Relaxed surfaces of Ba2ZnTeO6 (Fm-3m)

Miller indices refer to the conventional cell with roughly a = 8.3 Å. A slab's termination, or an adsorbate's site, needn't be the most stable one. Unless it was free, the lattice is the bulk crystal's, which may come from another functional.

A (210) slab (12 Ba, 36 O, 6 Te and 6 Zn atoms), relaxed in r2SCAN+rVV10 with the first 30 atoms held:
60
Lattice="8.1153 0 0 -4.0576 9.0731 0 0 0 27.4737" pbc="T T F"
O 4.058 8.992 11.448
O 4.058 0.081 11.529
Ba -2.029 4.537 11.489
Ba 2.029 4.537 11.489
O 4.058 6.392 12.315
Zn 0 1.815 12.396
O 2.119 1.815 12.396
Te 4.058 1.815 12.396
O 5.996 1.815 12.396
O 0 6.311 12.477
O 4.058 3.548 13.263
O 0 3.71 13.344
Ba -2.029 8.166 13.303
Ba 2.029 8.166 13.303
O 4.058 0.948 14.13
O -1.938 5.444 14.211
Te 0 5.444 14.211
O 1.938 5.444 14.211
Zn 4.058 5.444 14.211
O 0 0.867 14.292
Ba 2.029 2.722 15.118
Ba 6.086 2.722 15.118
O 0 7.178 15.078
O 4.058 7.339 15.159
O 0 4.577 15.944
Te 0 0 16.025
O 1.938 0 16.025
Zn 4.058 0 16.025
O 6.177 0 16.025
O 4.058 4.496 16.106
O 0 2.021 7.863
O 1.986 3.542 8.843
O 6.13 3.542 8.843
Te 0 3.57 8.863
O 4.058 8.197 8.941
Zn 4.058 3.832 9.014
Ba 1.921 0.824 9.623
Ba 6.194 0.824 9.623
O 0 5.313 9.578
O 4.058 5.49 9.865
O 0 2.693 10.548
Te 4.058 7.248 10.54
O 4.058 2.603 10.604
O -2.054 7.307 10.649
O 2.054 7.307 10.649
Zn 0 7.125 10.692
O 0 1.708 16.943
O 4.058 1.979 16.903
Ba -2.067 6.384 17.005
Ba 2.067 6.384 17.005
Zn 0 3.538 17.594
O 1.983 3.591 17.841
O 6.132 3.591 17.841
O 4.058 8.264 17.757
Te 4.058 3.667 17.921
O 0 8.296 17.886
Ba 2.193 0.865 18.597
Ba 5.923 0.865 18.597
O 4.058 5.378 18.623
O 4.058 2.56 19.448

A (110) slab (12 Ba, 36 O, 6 Te and 6 Zn atoms), relaxed in r2SCAN+rVV10 with the first 24 atoms held:
60
Lattice="5.7384 0 0 0 8.1153 0 0 0 32.8871" pbc="T T F"
O 1.371 4.058 13.51
O 4.368 4.058 13.51
O 1.499 0 13.638
O 4.24 0 13.638
Te 2.869 0 15.009
O 2.869 1.938 15.009
Ba 0 2.029 15.009
Zn 2.869 4.058 15.009
Ba 0 6.086 15.009
O 2.869 6.177 15.009
O 1.499 0 16.38
O 4.24 0 16.38
O 1.371 4.058 16.508
O 4.368 4.058 16.508
Zn 0 0 17.878
Ba 2.869 2.029 17.878
O 0 2.119 17.878
Te 0 4.058 17.878
O 0 5.996 17.878
Ba 2.869 6.086 17.878
O 1.371 4.058 19.249
O 4.368 4.058 19.249
O 1.499 0 19.377
O 4.24 0 19.377
O 1.433 0 8.022
O 4.306 0 8.022
Te 2.869 0 9.184
Ba 0 1.884 9.188
Ba 0 6.231 9.188
O 2.869 2.067 9.305
O 2.869 6.049 9.305
Zn 2.869 4.058 9.587
O 1.522 0 10.662
O 4.216 0 10.662
O 1.315 4.058 10.745
O 4.423 4.058 10.745
Zn 0 0 12.122
Ba 2.869 1.982 12.137
O 0 2.121 12.126
Te 0 4.058 12.147
O 0 5.994 12.126
Ba 2.869 6.134 12.137
Te 2.869 0 20.74
O 2.869 1.937 20.761
Ba 0 2.076 20.75
Zn 2.869 4.058 20.765
Ba 0 6.039 20.75
O 2.869 6.179 20.761
O 1.554 0 22.142
O 4.184 0 22.142
O 1.347 4.058 22.225
O 4.392 4.058 22.225
Zn 0 0 23.3
O 0 1.991 23.583
O 0 6.124 23.583
Ba 2.869 2.173 23.699
Te 0 4.058 23.703
Ba 2.869 5.942 23.699
O 1.437 4.058 24.865
O 4.302 4.058 24.865
